Relaxed structures from a DFT study of interstitial N at the metastable form of the coincidence interface of C54 TiSi2(001) with N-terminated wurtzite AlN(000-1)

They can include metastable forms and reference structures, such as a clean host or a free molecule. Learned potentials proposed many of the starting structures, and made any amorphous part.

A slab (Al36N37Si54Ti27, net moment 2 μB), relaxed in r2SCAN with the first 30 atoms held:
154
Lattice="9.5153 0 0 4.7153 8.2648 0 0 0 36.88" pbc="T T F"
N 11.171 5.067 13.536
N 3.264 2.288 13.556
N 4.846 5.055 13.551
N 8.016 5.071 13.63
N 9.573 7.799 13.648
N 6.41 7.801 13.685
N 6.425 2.31 13.767
N 9.617 2.317 13.761
N 12.746 7.788 13.779
Al 3.284 0.491 14.213
Al 4.761 3.267 14.203
Al 11.278 3.281 14.186
Al 6.401 5.943 14.205
Al 12.765 5.861 14.19
Al 9.617 5.959 14.163
Al 6.406 0.45 14.312
Al 9.639 0.461 14.348
Al 8.016 3.275 14.295
Si 3.304 4.128 16.388
Si 3.281 1.24 16.669
Si 5.774 5.519 16.674
Si 10.285 5.495 16.679
Si 0.882 0.023 16.814
Si 5.889 0.046 16.786
Ti 5.778 2.685 16.751
Ti 10.445 2.698 16.806
Si 8.1 3.957 16.783
Ti 8.064 6.863 16.813
Ti 12.829 6.898 16.798
Si 8.169 1.311 16.921
N 9.592 5.975 4.107
N 9.596 5.969 5.201
N 3.254 0.471 6.484
N 6.477 0.469 6.451
N 8.036 3.199 6.457
N 11.185 3.194 6.492
N 6.413 5.997 6.489
N 12.782 5.999 6.492
N 9.622 0.466 6.571
N 4.856 3.222 6.583
Al 3.199 2.26 6.842
Al 6.519 2.256 6.828
Al 4.84 5.14 6.841
Al 9.605 2.352 6.856
Al 6.454 7.788 6.857
Al 12.704 7.79 6.855
Al 9.586 8.207 6.949
Al 7.676 4.853 6.95
Al 11.517 4.862 6.955
N 3.283 2.307 8.837
N 6.431 2.302 8.825
N 9.598 2.272 8.838
N 4.838 5.035 8.835
N 8.033 5.059 8.792
N 11.153 5.071 8.795
N 6.377 7.829 8.836
N 9.588 7.789 8.79
N 12.768 7.834 8.836
Al 12.779 6.005 9.249
Al 3.253 0.462 9.26
Al 6.476 0.472 9.291
Al 9.614 0.468 9.344
Al 4.861 3.213 9.308
Al 8.029 3.193 9.286
Al 11.176 3.193 9.251
Al 6.412 5.998 9.255
Al 9.587 5.981 9.307
N 3.28 0.45 11.206
N 4.867 3.211 11.232
N 11.181 3.218 11.199
N 6.436 5.983 11.2
N 9.586 5.984 11.207
N 12.765 5.992 11.197
N 6.456 0.468 11.265
N 9.615 0.47 11.3
N 8.022 3.216 11.258
Al 4.845 5.06 11.649
Al 11.183 5.058 11.644
Al 3.266 2.293 11.653
Al 8.005 5.062 11.704
Al 6.415 7.806 11.733
Al 9.576 7.814 11.717
Al 6.435 2.304 11.752
Al 9.616 2.308 11.756
Al 12.752 7.801 11.765
Si 4.47 3.387 18.814
Ti 11.666 4.773 18.779
Ti 4.54 0.639 18.87
Si 2.23 2.041 18.873
Si 6.93 2.029 18.922
Si 9.269 3.377 18.927
Ti 6.906 4.779 18.888
Si 4.564 6.165 18.872
Si 9.326 6.169 18.887
Si 6.84 7.519 18.906
Si 11.614 7.512 18.918
Ti 9.31 0.637 19.023
Ti 6.937 0.631 21.047
Ti 2.162 0.653 21.033
Si 4.573 2.059 21
Si 2.113 3.393 20.999
Si 6.881 3.383 21.04
Ti 4.535 4.761 21.012
Ti 9.28 4.788 21.042
Si 11.706 6.133 21.004
Si 6.937 6.169 21.044
Si 9.233 7.529 21.026
Si 9.323 2.056 21.078
Si 4.486 7.474 21.078
Si 5.692 1.333 23.127
Ti 10.463 6.822 23.135
Si 0.948 1.316 23.163
Ti 3.348 2.719 23.156
Ti 8.107 2.723 23.186
Si 5.76 4.11 23.157
Si 10.526 4.099 23.152
Si 3.307 5.435 23.16
Si 8.055 5.442 23.181
Ti 5.71 6.827 23.19
Si 8.098 8.234 23.154
Si 12.864 8.227 23.178
Si 10.451 8.241 25.212
Si 3.305 1.325 25.279
Si 8.071 1.332 25.327
Ti 5.716 2.702 25.274
Ti 10.48 2.702 25.283
Si 3.373 4.113 25.339
Si 5.724 5.405 25.325
Si 10.479 5.441 25.297
Ti 12.877 6.827 25.296
Ti 8.082 6.855 25.305
Si 5.694 8.256 25.292
Si 8.128 4.101 25.365
Si 11.595 7.633 27.272
Ti 4.482 0.559 27.38
Si 6.788 1.91 27.412
Si 9.425 3.44 27.402
Si 9.374 6.159 27.429
Si 6.776 7.619 27.442
Ti 9.25 0.655 27.498
Si 2.173 1.939 27.464
Si 4.52 3.296 27.45
Si 4.733 6.171 27.458
Ti 6.96 4.775 27.57
Ti 11.724 4.907 27.558
Si 8.072 2.618 29.186
Si 7.959 6.73 29.316
Si 12.968 6.993 29.298
Si 4.645 2.032 29.538
Si 2.274 3.164 29.547
Ti 4.578 4.622 29.544
Ti 10.419 7.475 29.466
Ti 9.405 4.702 29.573
Si 11.718 5.354 30.389

A slab (Al36N37Si54Ti27, net moment 5 μB), relaxed in r2SCAN with the first 30 atoms held:
154
Lattice="9.5153 0 0 4.7153 8.2648 0 0 0 36.88" pbc="T T F"
N 11.171 5.067 13.536
N 3.264 2.288 13.556
N 4.846 5.055 13.551
N 8.016 5.071 13.63
N 9.573 7.799 13.648
N 6.41 7.801 13.685
N 6.425 2.31 13.767
N 9.617 2.317 13.761
N 12.746 7.788 13.779
Al 3.284 0.491 14.213
Al 4.761 3.267 14.203
Al 11.278 3.281 14.186
Al 6.401 5.943 14.205
Al 12.765 5.861 14.19
Al 9.617 5.959 14.163
Al 6.406 0.45 14.312
Al 9.639 0.461 14.348
Al 8.016 3.275 14.295
Si 3.304 4.128 16.388
Si 3.281 1.24 16.669
Si 5.774 5.519 16.674
Si 10.285 5.495 16.679
Si 0.882 0.023 16.814
Si 5.889 0.046 16.786
Ti 5.778 2.685 16.751
Ti 10.445 2.698 16.806
Si 8.1 3.957 16.783
Ti 8.064 6.863 16.813
Ti 12.829 6.898 16.798
Si 8.169 1.311 16.921
N 3.279 0.467 6.528
N 8.025 3.222 6.499
N 12.767 5.977 6.545
N 6.453 0.467 6.555
N 9.625 0.471 6.556
N 4.848 3.222 6.575
N 11.194 3.221 6.564
N 6.425 5.976 6.559
N 9.597 5.973 6.577
Al 3.225 2.26 6.865
Al 6.496 2.332 6.88
Al 9.591 2.356 6.859
Al 7.979 5.007 6.863
Al 11.238 5.04 6.869
Al 4.817 5.106 6.87
Al 6.461 7.808 6.861
Al 9.531 7.844 6.881
Al 12.756 7.754 6.882
N 3.281 2.315 8.841
N 6.425 2.283 8.828
N 9.604 2.274 8.834
N 4.85 5.032 8.841
N 8.02 5.062 8.835
N 11.157 5.059 8.845
N 6.374 7.818 8.83
N 9.612 7.805 8.83
N 12.752 7.849 8.829
Al 3.273 0.463 9.231
Al 12.764 5.986 9.219
Al 6.458 0.47 9.344
Al 9.615 0.472 9.348
Al 4.858 3.212 9.316
Al 8.025 3.212 9.265
Al 11.183 3.213 9.251
Al 6.425 5.982 9.27
Al 9.59 5.978 9.312
N 3.276 0.451 11.196
N 4.869 3.21 11.234
N 11.181 3.212 11.206
N 6.431 5.987 11.211
N 9.585 5.987 11.224
N 12.77 5.998 11.188
N 6.461 0.472 11.289
N 9.614 0.469 11.295
N 8.021 3.211 11.253
Al 11.184 5.06 11.629
Al 3.262 2.289 11.653
Al 4.843 5.064 11.65
Al 8.007 5.061 11.694
Al 6.417 7.807 11.733
Al 9.57 7.812 11.715
Al 6.439 2.308 11.765
Al 9.615 2.309 11.755
Al 12.756 7.797 11.775
Si 4.469 3.387 18.816
Ti 11.665 4.774 18.781
Ti 4.539 0.639 18.871
Si 2.231 2.042 18.875
Si 6.928 2.028 18.92
Si 9.269 3.377 18.926
Ti 6.905 4.778 18.886
Si 4.563 6.163 18.872
Si 9.326 6.169 18.887
Si 6.841 7.519 18.905
Si 11.612 7.512 18.919
Ti 9.31 0.636 19.021
Ti 6.934 0.633 21.048
Ti 2.162 0.651 21.032
Si 4.573 2.057 21.006
Si 2.11 3.393 21
Si 6.879 3.383 21.035
Ti 4.531 4.761 21.015
Ti 9.28 4.786 21.041
Si 11.704 6.136 21.008
Si 6.938 6.167 21.041
Si 9.235 7.524 21.03
Si 9.324 2.058 21.073
Si 4.484 7.474 21.075
Si 5.689 1.326 23.141
Ti 10.465 6.824 23.148
Si 0.952 1.326 23.159
Ti 3.348 2.724 23.161
Ti 8.105 2.724 23.176
Si 5.761 4.102 23.156
Si 10.528 4.11 23.162
Si 3.3 5.434 23.172
Si 8.055 5.443 23.18
Ti 5.709 6.829 23.181
Si 8.101 8.235 23.155
Si 12.869 8.228 23.172
Si 10.464 8.227 25.243
Si 3.317 1.331 25.282
Si 8.077 1.33 25.295
Ti 5.724 2.699 25.29
Ti 10.487 2.71 25.294
Si 8.134 4.091 25.347
Si 5.721 5.41 25.308
Si 10.448 5.454 25.328
Ti 12.855 6.838 25.304
Ti 8.072 6.859 25.312
Si 5.701 8.255 25.27
Si 3.369 4.109 25.357
Ti 4.53 0.616 27.398
Ti 9.251 0.609 27.435
Si 2.14 1.902 27.435
Si 6.849 1.872 27.418
Si 9.396 3.412 27.433
Si 4.647 6.172 27.419
Si 6.775 7.646 27.439
Si 11.572 7.597 27.354
Si 4.595 3.343 27.49
Si 9.297 6.182 27.472
Ti 6.93 4.78 27.565
Ti 11.692 4.855 27.573
Si 8.286 2.308 29.212
Si 2.913 3.007 29.396
Si 12.863 6.84 29.397
Si 7.715 6.821 29.477
Ti 10.293 7.296 29.526
Si 5.209 2.021 29.566
Ti 9.037 4.686 29.568
Ti 4.999 4.77 29.575
N 6.971 5.202 29.66
Si 11.604 5.082 30.327

A slab (Al36N37Si54Ti27, net moment 2 μB), relaxed in r2SCAN with the first 30 atoms held:
154
Lattice="9.5153 0 0 4.7153 8.2648 0 0 0 36.88" pbc="T T F"
N 11.171 5.067 13.536
N 3.264 2.288 13.556
N 4.846 5.055 13.551
N 8.016 5.071 13.63
N 9.573 7.799 13.648
N 6.41 7.801 13.685
N 6.425 2.31 13.767
N 9.617 2.317 13.761
N 12.746 7.788 13.779
Al 3.284 0.491 14.213
Al 4.761 3.267 14.203
Al 11.278 3.281 14.186
Al 6.401 5.943 14.205
Al 12.765 5.861 14.19
Al 9.617 5.959 14.163
Al 6.406 0.45 14.312
Al 9.639 0.461 14.348
Al 8.016 3.275 14.295
Si 3.304 4.128 16.388
Si 3.281 1.24 16.669
Si 5.774 5.519 16.674
Si 10.285 5.495 16.679
Si 0.882 0.023 16.814
Si 5.889 0.046 16.786
Ti 5.778 2.685 16.751
Ti 10.445 2.698 16.806
Si 8.1 3.957 16.783
Ti 8.064 6.863 16.813
Ti 12.829 6.898 16.798
Si 8.169 1.311 16.921
N 6.44 0.465 4.109
N 6.432 0.462 5.203
N 9.636 0.489 6.447
N 3.267 0.489 6.482
N 4.826 3.226 6.498
N 8.048 3.224 6.458
N 9.608 5.957 6.502
N 12.759 5.953 6.5
N 11.193 3.22 6.595
N 6.427 5.979 6.583
Al 4.772 5.017 6.849
Al 8.082 5.01 6.838
Al 6.406 7.901 6.831
Al 3.313 2.274 6.867
Al 9.556 2.269 6.854
Al 11.184 5.109 6.87
Al 6.443 2.688 6.954
Al 9.254 7.625 6.954
Al 13.094 7.625 6.953
N 3.244 2.308 8.849
N 6.447 2.267 8.793
N 9.615 2.302 8.838
N 4.855 5.065 8.841
N 7.989 5.051 8.833
N 6.396 7.799 8.824
N 9.613 7.834 8.795
N 12.73 7.837 8.793
N 11.181 5.03 8.853
Al 9.595 5.961 9.248
Al 3.26 0.474 9.264
Al 6.457 0.469 9.341
Al 9.628 0.482 9.3
Al 4.838 3.217 9.255
Al 8.04 3.215 9.29
Al 11.181 3.21 9.315
Al 6.425 5.983 9.312
Al 12.76 5.969 9.254
N 3.279 0.45 11.207
N 4.871 3.208 11.203
N 11.18 3.211 11.239
N 6.431 5.987 11.234
N 9.585 5.99 11.191
N 12.769 6.002 11.2
N 6.461 0.471 11.275
N 9.611 0.467 11.271
N 8.018 3.209 11.261
Al 4.843 5.058 11.65
Al 11.177 5.066 11.631
Al 3.27 2.291 11.655
Al 8.012 5.065 11.692
Al 6.412 7.809 11.736
Al 9.571 7.805 11.715
Al 6.433 2.31 11.764
Al 9.612 2.302 11.761
Al 12.759 7.8 11.778
Si 4.47 3.388 18.814
Ti 11.666 4.773 18.779
Ti 4.54 0.639 18.869
Si 2.23 2.041 18.873
Si 6.93 2.029 18.921
Si 9.27 3.377 18.927
Ti 6.906 4.779 18.888
Si 4.564 6.165 18.871
Si 9.326 6.169 18.887
Si 6.84 7.519 18.906
Si 11.614 7.511 18.918
Ti 9.31 0.636 19.023
Ti 6.937 0.631 21.047
Ti 2.162 0.652 21.033
Si 4.573 2.059 21
Si 2.113 3.393 20.999
Si 6.881 3.383 21.039
Ti 4.535 4.761 21.012
Ti 9.28 4.788 21.042
Si 11.706 6.133 21.004
Si 6.937 6.169 21.044
Si 9.233 7.528 21.026
Si 9.323 2.056 21.078
Si 4.486 7.474 21.078
Si 5.692 1.332 23.127
Ti 10.463 6.821 23.135
Si 0.948 1.316 23.163
Ti 3.348 2.719 23.156
Ti 8.107 2.722 23.185
Si 5.76 4.109 23.157
Si 10.526 4.098 23.152
Si 3.307 5.434 23.16
Si 8.055 5.441 23.181
Ti 5.71 6.827 23.19
Si 8.098 8.234 23.154
Si 12.864 8.226 23.178
Si 10.451 8.24 25.212
Si 3.305 1.325 25.279
Si 8.071 1.332 25.327
Ti 5.716 2.702 25.274
Ti 10.48 2.701 25.283
Si 3.373 4.113 25.339
Si 5.724 5.405 25.325
Si 10.479 5.441 25.297
Ti 12.877 6.827 25.296
Ti 8.083 6.855 25.305
Si 5.694 8.256 25.292
Si 8.128 4.101 25.365
Si 11.595 7.632 27.272
Ti 4.482 0.558 27.38
Si 6.788 1.91 27.412
Si 4.52 3.295 27.45
Si 9.425 3.44 27.402
Si 9.374 6.159 27.429
Si 6.776 7.619 27.442
Ti 9.25 0.654 27.498
Si 2.173 1.938 27.464
Si 4.733 6.17 27.458
Ti 6.96 4.774 27.57
Ti 11.724 4.907 27.558
Si 8.071 2.618 29.186
Si 7.959 6.729 29.316
Si 12.968 6.992 29.298
Si 4.645 2.031 29.538
Si 2.274 3.163 29.547
Ti 4.578 4.621 29.544
Ti 10.419 7.474 29.466
Ti 9.405 4.701 29.573
Si 11.718 5.354 30.389

A slab (Al36N36Si54Ti27, net moment 5 μB), relaxed in r2SCAN with the first 30 atoms held:
153
Lattice="9.5153 0 0 4.7153 8.2648 0 0 0 36.88" pbc="T T F"
N 11.171 5.067 13.536
N 3.264 2.288 13.556
N 4.846 5.055 13.551
N 8.016 5.071 13.63
N 9.573 7.799 13.648
N 6.41 7.801 13.685
N 6.425 2.31 13.767
N 9.617 2.317 13.761
N 12.746 7.788 13.779
Al 3.284 0.491 14.213
Al 4.761 3.267 14.203
Al 11.278 3.281 14.186
Al 6.401 5.943 14.205
Al 12.765 5.861 14.19
Al 9.617 5.959 14.163
Al 6.406 0.45 14.312
Al 9.639 0.461 14.348
Al 8.016 3.275 14.295
Si 3.304 4.128 16.388
Si 3.281 1.24 16.669
Si 5.774 5.519 16.674
Si 10.285 5.495 16.679
Si 0.882 0.023 16.814
Si 5.889 0.046 16.786
Ti 5.778 2.685 16.751
Ti 10.445 2.698 16.806
Si 8.1 3.957 16.783
Ti 8.064 6.863 16.813
Ti 12.829 6.898 16.798
Si 8.169 1.311 16.921
N 9.622 0.468 6.527
N 8.023 3.221 6.534
N 3.28 0.466 6.551
N 6.452 0.468 6.565
N 4.852 3.221 6.561
N 11.195 3.222 6.582
N 6.422 5.976 6.577
N 9.594 5.978 6.569
N 12.767 5.977 6.562
Al 3.312 2.277 6.873
Al 6.432 2.346 6.871
Al 9.571 2.281 6.877
Al 4.793 5.029 6.872
Al 8.054 5.036 6.873
Al 11.181 5.109 6.874
Al 9.543 7.787 6.87
Al 12.788 7.783 6.872
Al 6.414 7.857 6.871
N 3.245 2.307 8.845
N 6.452 2.277 8.838
N 9.613 2.299 8.835
N 7.986 5.048 8.841
N 4.857 5.066 8.846
N 6.393 7.799 8.832
N 9.605 7.833 8.842
N 12.742 7.837 8.836
N 11.182 5.031 8.85
Al 4.859 3.215 9.241
Al 9.589 5.98 9.232
Al 12.768 5.987 9.241
Al 3.275 0.461 9.258
Al 6.458 0.471 9.346
Al 9.615 0.467 9.308
Al 8.02 3.212 9.296
Al 11.184 3.212 9.318
Al 6.423 5.981 9.32
N 3.273 0.452 11.21
N 4.866 3.21 11.201
N 11.179 3.211 11.236
N 6.431 5.988 11.236
N 9.584 5.984 11.189
N 12.769 5.997 11.2
N 6.461 0.471 11.295
N 9.615 0.471 11.278
N 8.024 3.211 11.268
Al 4.84 5.056 11.649
Al 11.176 5.068 11.628
Al 3.271 2.291 11.654
Al 8.015 5.064 11.693
Al 6.413 7.812 11.739
Al 9.571 7.805 11.701
Al 6.431 2.309 11.752
Al 9.613 2.302 11.766
Al 12.758 7.8 11.768
Si 4.469 3.387 18.813
Ti 11.665 4.773 18.78
Ti 4.54 0.639 18.87
Si 2.229 2.04 18.873
Si 6.929 2.028 18.921
Si 9.269 3.377 18.927
Ti 6.905 4.778 18.888
Si 4.563 6.164 18.871
Si 9.325 6.168 18.887
Si 6.84 7.518 18.906
Si 11.614 7.511 18.917
Ti 9.31 0.636 19.023
Ti 6.936 0.63 21.047
Ti 2.161 0.652 21.033
Si 4.572 2.058 21
Si 2.112 3.392 20.999
Si 6.88 3.382 21.04
Ti 4.534 4.76 21.012
Ti 9.279 4.787 21.042
Si 11.705 6.132 21.004
Si 6.936 6.169 21.044
Si 9.232 7.528 21.026
Si 9.322 2.055 21.078
Si 4.485 7.474 21.078
Si 5.691 1.331 23.127
Ti 10.462 6.821 23.135
Si 0.947 1.315 23.163
Ti 3.347 2.717 23.156
Ti 8.105 2.722 23.185
Si 5.758 4.109 23.157
Si 10.524 4.097 23.152
Si 3.306 5.433 23.16
Si 8.054 5.441 23.181
Ti 5.709 6.826 23.19
Si 8.097 8.233 23.154
Si 12.863 8.225 23.178
Si 10.45 8.239 25.212
Si 3.304 1.324 25.279
Si 8.07 1.331 25.326
Ti 5.714 2.701 25.273
Ti 10.479 2.7 25.283
Si 3.372 4.112 25.339
Si 5.723 5.404 25.325
Si 10.477 5.44 25.297
Ti 12.876 6.826 25.296
Ti 8.081 6.854 25.305
Si 5.692 8.255 25.292
Si 8.127 4.099 25.365
Si 11.594 7.631 27.273
Ti 4.481 0.557 27.38
Si 6.787 1.909 27.411
Si 9.423 3.438 27.402
Si 9.372 6.157 27.429
Si 6.775 7.617 27.442
Ti 9.249 0.653 27.498
Si 2.172 1.936 27.464
Si 4.519 3.294 27.45
Si 4.731 6.169 27.458
Ti 6.958 4.773 27.569
Ti 11.722 4.905 27.558
Si 8.069 2.616 29.186
Si 7.956 6.726 29.317
Si 12.965 6.991 29.298
Si 4.642 2.029 29.538
Si 2.271 3.162 29.546
Ti 4.576 4.62 29.544
Ti 10.417 7.47 29.466
Ti 9.404 4.699 29.573
Si 11.717 5.352 30.39

A slab (Al36N37Si54Ti27, net moment 5 μB), relaxed in r2SCAN with the first 30 atoms held:
154
Lattice="9.5153 0 0 4.7153 8.2648 0 0 0 36.88" pbc="T T F"
N 11.171 5.067 13.536
N 3.264 2.288 13.556
N 4.846 5.055 13.551
N 8.016 5.071 13.63
N 9.573 7.799 13.648
N 6.41 7.801 13.685
N 6.425 2.31 13.767
N 9.617 2.317 13.761
N 12.746 7.788 13.779
Al 3.284 0.491 14.213
Al 4.761 3.267 14.203
Al 11.278 3.281 14.186
Al 6.401 5.943 14.205
Al 12.765 5.861 14.19
Al 9.617 5.959 14.163
Al 6.406 0.45 14.312
Al 9.639 0.461 14.348
Al 8.016 3.275 14.295
Si 3.304 4.128 16.388
Si 3.281 1.24 16.669
Si 5.774 5.519 16.674
Si 10.285 5.495 16.679
Si 0.882 0.023 16.814
Si 5.889 0.046 16.786
Ti 5.778 2.685 16.751
Ti 10.445 2.698 16.806
Si 8.1 3.957 16.783
Ti 8.064 6.863 16.813
Ti 12.829 6.898 16.798
Si 8.169 1.311 16.921
N 3.279 0.467 6.529
N 8.025 3.222 6.5
N 12.767 5.977 6.546
N 6.453 0.467 6.555
N 9.625 0.471 6.557
N 4.848 3.222 6.576
N 11.194 3.221 6.565
N 6.425 5.976 6.559
N 9.597 5.973 6.578
Al 3.226 2.259 6.866
Al 6.496 2.332 6.88
Al 9.591 2.356 6.86
Al 7.978 5.007 6.864
Al 11.238 5.04 6.87
Al 4.818 5.106 6.87
Al 6.461 7.807 6.862
Al 9.53 7.844 6.882
Al 12.757 7.755 6.883
N 3.281 2.315 8.842
N 6.425 2.283 8.828
N 9.605 2.274 8.834
N 4.85 5.032 8.842
N 8.02 5.062 8.836
N 11.156 5.059 8.845
N 6.374 7.818 8.831
N 9.612 7.804 8.83
N 12.752 7.849 8.829
Al 3.273 0.463 9.231
Al 12.765 5.985 9.218
Al 6.458 0.469 9.345
Al 9.616 0.472 9.348
Al 4.858 3.212 9.316
Al 8.025 3.212 9.264
Al 11.183 3.213 9.253
Al 6.425 5.982 9.269
Al 9.59 5.978 9.312
N 3.276 0.451 11.196
N 4.869 3.21 11.234
N 11.181 3.212 11.207
N 6.431 5.987 11.21
N 9.585 5.987 11.224
N 12.77 5.998 11.188
N 6.461 0.472 11.289
N 9.614 0.469 11.295
N 8.021 3.211 11.253
Al 4.843 5.064 11.65
Al 11.184 5.061 11.63
Al 3.263 2.289 11.653
Al 8.006 5.061 11.694
Al 6.417 7.807 11.733
Al 9.57 7.812 11.714
Al 6.439 2.308 11.765
Al 9.615 2.309 11.755
Al 12.756 7.797 11.775
Si 4.469 3.386 18.815
Ti 11.667 4.773 18.781
Ti 4.54 0.639 18.872
Si 2.23 2.043 18.876
Si 6.928 2.03 18.92
Si 9.269 3.378 18.927
Ti 6.905 4.779 18.885
Si 4.564 6.164 18.869
Si 9.326 6.167 18.888
Si 6.841 7.521 18.904
Si 11.616 7.512 18.918
Ti 9.312 0.639 19.021
Ti 6.933 0.633 21.043
Ti 2.161 0.652 21.034
Si 4.57 2.062 21.005
Si 2.111 3.395 21.005
Si 6.877 3.385 21.033
Ti 4.533 4.763 21.01
Ti 9.281 4.787 21.045
Si 11.703 6.133 21.009
Si 6.937 6.169 21.041
Si 9.234 7.525 21.031
Si 9.326 2.057 21.074
Si 4.488 7.475 21.069
Si 5.691 1.328 23.132
Si 5.753 4.113 23.149
Ti 10.464 6.825 23.146
Si 0.95 1.313 23.167
Ti 3.345 2.721 23.167
Ti 8.104 2.724 23.17
Si 10.523 4.108 23.169
Si 3.307 5.442 23.157
Si 8.056 5.447 23.178
Ti 5.712 6.836 23.184
Si 8.104 8.232 23.16
Si 12.864 8.222 23.162
Si 10.449 8.236 25.237
Si 3.33 1.317 25.292
Si 8.096 1.315 25.28
Ti 5.722 2.709 25.264
Ti 10.495 2.699 25.291
Si 3.338 4.12 25.345
Si 8.137 4.097 25.329
Si 5.712 5.419 25.304
Si 10.452 5.462 25.34
Ti 8.072 6.849 25.324
Ti 12.854 6.841 25.29
Si 5.727 8.255 25.297
Si 6.917 1.923 27.306
Si 11.572 7.641 27.337
Si 4.542 3.427 27.411
Si 9.398 3.44 27.394
Si 4.677 6.213 27.404
Ti 4.556 0.637 27.483
Ti 9.28 0.65 27.468
Si 2.214 1.959 27.466
Ti 6.922 4.692 27.514
Si 9.247 6.181 27.495
Si 6.828 7.599 27.533
Ti 11.694 4.876 27.599
Si 8.18 2.472 29.169
Si 12.885 7.061 29.314
N 4.822 0.782 29.55
Si 4.128 2.316 29.507
Ti 4.697 4.818 29.508
Si 7.562 6.397 29.453
Si 1.856 3.061 29.618
Ti 9.335 4.652 29.607
Ti 10.24 7.309 29.551
Si 11.767 5.298 30.385

A slab (Al36N37Si54Ti27), relaxed in r2SCAN with the first 30 atoms held:
154
Lattice="9.5153 0 0 4.7153 8.2648 0 0 0 36.88" pbc="T T F"
N 11.171 5.067 13.536
N 3.264 2.288 13.556
N 4.846 5.055 13.551
N 8.016 5.071 13.63
N 9.573 7.799 13.648
N 6.41 7.801 13.685
N 6.425 2.31 13.767
N 9.617 2.317 13.761
N 12.746 7.788 13.779
Al 3.284 0.491 14.213
Al 4.761 3.267 14.203
Al 11.278 3.281 14.186
Al 6.401 5.943 14.205
Al 12.765 5.861 14.19
Al 9.617 5.959 14.163
Al 6.406 0.45 14.312
Al 9.639 0.461 14.348
Al 8.016 3.275 14.295
Si 3.304 4.128 16.388
Si 3.281 1.24 16.669
Si 5.774 5.519 16.674
Si 10.285 5.495 16.679
Si 0.882 0.023 16.814
Si 5.889 0.046 16.786
Ti 5.778 2.685 16.751
Ti 10.445 2.698 16.806
Si 8.1 3.957 16.783
Ti 8.064 6.863 16.813
Ti 12.829 6.898 16.798
Si 8.169 1.311 16.921
N 4.844 1.378 6.154
N 3.687 0.705 6.29
N 6.003 0.714 6.263
N 4.843 2.714 6.281
N 9.628 0.493 6.46
N 8.076 3.25 6.483
N 11.135 3.255 6.537
N 9.596 5.909 6.539
N 6.452 5.969 6.5
N 12.744 5.966 6.508
Al 9.602 2.322 6.83
Al 8.032 5.033 6.836
Al 6.635 2.408 6.947
Al 11.161 5.043 6.851
Al 4.842 5.269 6.87
Al 6.24 7.72 6.854
Al 12.947 7.712 6.867
Al 3.067 2.409 6.966
Al 9.583 7.588 6.96
N 3.279 2.288 8.833
N 6.433 2.284 8.818
N 4.84 4.998 8.763
N 6.445 7.842 8.756
N 9.588 7.832 8.827
N 12.712 7.846 8.761
N 9.593 2.292 8.86
N 8.007 5.034 8.867
N 11.18 5.052 8.882
Al 6.449 5.966 9.227
Al 12.745 5.973 9.226
Al 3.284 0.461 9.334
Al 9.618 0.492 9.27
Al 4.861 3.2 9.327
Al 8.04 3.22 9.303
Al 11.157 3.224 9.262
Al 9.586 5.949 9.259
Al 6.45 0.472 9.357
N 3.274 0.452 11.231
N 4.867 3.211 11.226
N 11.186 3.206 11.215
N 6.416 5.995 11.18
N 9.584 5.993 11.206
N 12.785 6.004 11.18
N 6.462 0.47 11.283
N 9.616 0.455 11.25
N 8.014 3.206 11.277
Al 11.181 5.064 11.611
Al 3.257 2.298 11.676
Al 9.616 2.299 11.741
Al 4.845 5.07 11.662
Al 8.005 5.068 11.674
Al 6.402 7.802 11.745
Al 9.576 7.798 11.728
Al 6.44 2.307 11.783
Al 12.765 7.797 11.777
Si 4.47 3.388 18.814
Ti 11.667 4.774 18.778
Ti 4.54 0.64 18.869
Si 2.23 2.042 18.873
Si 6.93 2.03 18.921
Si 9.27 3.378 18.927
Ti 6.906 4.779 18.887
Si 4.565 6.165 18.871
Si 9.326 6.17 18.886
Si 6.84 7.519 18.906
Si 11.615 7.512 18.918
Ti 9.311 0.637 19.022
Ti 6.938 0.632 21.046
Ti 2.163 0.653 21.033
Si 4.574 2.059 21
Si 2.114 3.394 20.998
Si 6.882 3.384 21.039
Ti 4.536 4.761 21.011
Ti 9.281 4.789 21.042
Si 11.706 6.133 21.003
Si 6.938 6.17 21.044
Si 9.234 7.529 21.026
Si 9.324 2.057 21.077
Si 4.487 7.475 21.078
Si 5.693 1.333 23.126
Ti 10.464 6.822 23.134
Si 0.949 1.317 23.163
Ti 3.349 2.72 23.155
Ti 8.108 2.724 23.185
Si 5.761 4.11 23.156
Si 10.527 4.099 23.152
Si 3.308 5.435 23.159
Si 8.056 5.443 23.181
Ti 5.711 6.828 23.189
Si 8.099 8.235 23.153
Si 12.865 8.227 23.177
Si 10.452 8.242 25.211
Si 3.306 1.326 25.278
Si 8.072 1.333 25.327
Ti 5.717 2.703 25.273
Ti 10.481 2.702 25.283
Si 3.374 4.114 25.338
Si 5.725 5.406 25.325
Si 10.48 5.442 25.297
Ti 12.879 6.828 25.295
Ti 8.083 6.856 25.304
Si 5.695 8.257 25.292
Si 8.129 4.102 25.364
Si 11.597 7.634 27.27
Ti 4.483 0.56 27.38
Si 6.789 1.911 27.412
Si 4.521 3.297 27.449
Si 9.426 3.442 27.401
Si 9.376 6.161 27.428
Si 6.777 7.621 27.441
Ti 9.252 0.656 27.498
Si 2.175 1.94 27.464
Si 4.734 6.172 27.457
Ti 6.961 4.777 27.569
Ti 11.725 4.909 27.558
Si 8.071 2.621 29.186
Si 7.962 6.734 29.315
Si 12.97 6.994 29.298
Si 4.65 2.033 29.538
Si 2.276 3.166 29.546
Ti 4.579 4.623 29.544
Ti 10.422 7.477 29.465
Ti 9.405 4.704 29.572
Si 11.718 5.356 30.388
